Relaxed crystal structures

MgV2O6 (C2/m), relaxed in PBE0:
{"group": "C2/m", "cell": {"a": 9.925, "b": 3.502, "c": 6.929, "beta": 98.86}, "sites": [["Mg", "2a", 0, 0, 0], ["V", "4i", 0.2545, 0, 0.689], ["O", "4i", 0.8839, 0, 0.2164], ["O", "4i", 0.387, 0, 0.8674], ["O", "4i", 0.2302, 0, 0.3936]]}

BaMg2(SO4)3 (R-3c), relaxed in r2SCAN:
{"group": "R-3c", "cell": {"a": 8.453, "c": 23.68}, "sites": [["Ba", "6b", 0, 0, 0], ["Mg", "12c", 0, 0, 0.1549], ["S", "18e", 0.2933, 0, 0.25], ["O", "36f", 0.1729, 0.9488, 0.2005], ["O", "36f", 0.1925, 0.1754, 0.0967]]}

Cs2Mg2(SO4)3 (P3), relaxed in r2SCAN:
{"group": "P3", "cell": {"a": 5.322, "c": 12.851}, "sites": [["Cs", "1c", "2/3", "1/3", 0.29], ["Cs", "1b", "1/3", "2/3", 0.7818], ["Mg", "1a", 0, 0, 0.046], ["Mg", "1b", "1/3", "2/3", 0.4494], ["S", "1b", "1/3", "2/3", 0.1814], ["S", "1c", "2/3", "1/3", 0.929], ["S", "1a", 0, 0, 0.5324], ["O", "3d", 0.215, 0.3641, 0.1504], ["O", "3d", 0.7512, 0.6276, 0.967], ["O", "3d", 0.0465, 0.2798, 0.4888], ["O", "1b", "1/3", "2/3", 0.2998], ["O", "1c", "2/3", "1/3", 0.8149], ["O", "1a", 0, 0, 0.644]]}

Cs2Mg2(SO4)3 (P63), relaxed in r2SCAN:
{"group": "P6_3", "cell": {"a": 5.512, "c": 20.715}, "sites": [["Cs", "2b", "2/3", "1/3", 0.138], ["Cs", "2b", "2/3", "1/3", 0.3718], ["Mg", "2a", 0, 0, 0.0019], ["Mg", "2b", "1/3", "2/3", 0.2532], ["S", "2b", "1/3", "2/3", 0.0803], ["S", "2b", "1/3", "2/3", 0.4277], ["S", "2a", 0, 0, 0.2731], ["O", "6c", 0.1845, 0.373, 0.0584], ["O", "6c", 0.8145, 0.6251, 0.9501], ["O", "6c", 0.0393, 0.2688, 0.2468], ["O", "2b", "1/3", "2/3", 0.1519], ["O", "2b", "1/3", "2/3", 0.3555], ["O", "2a", 0, 0, 0.3424]]}
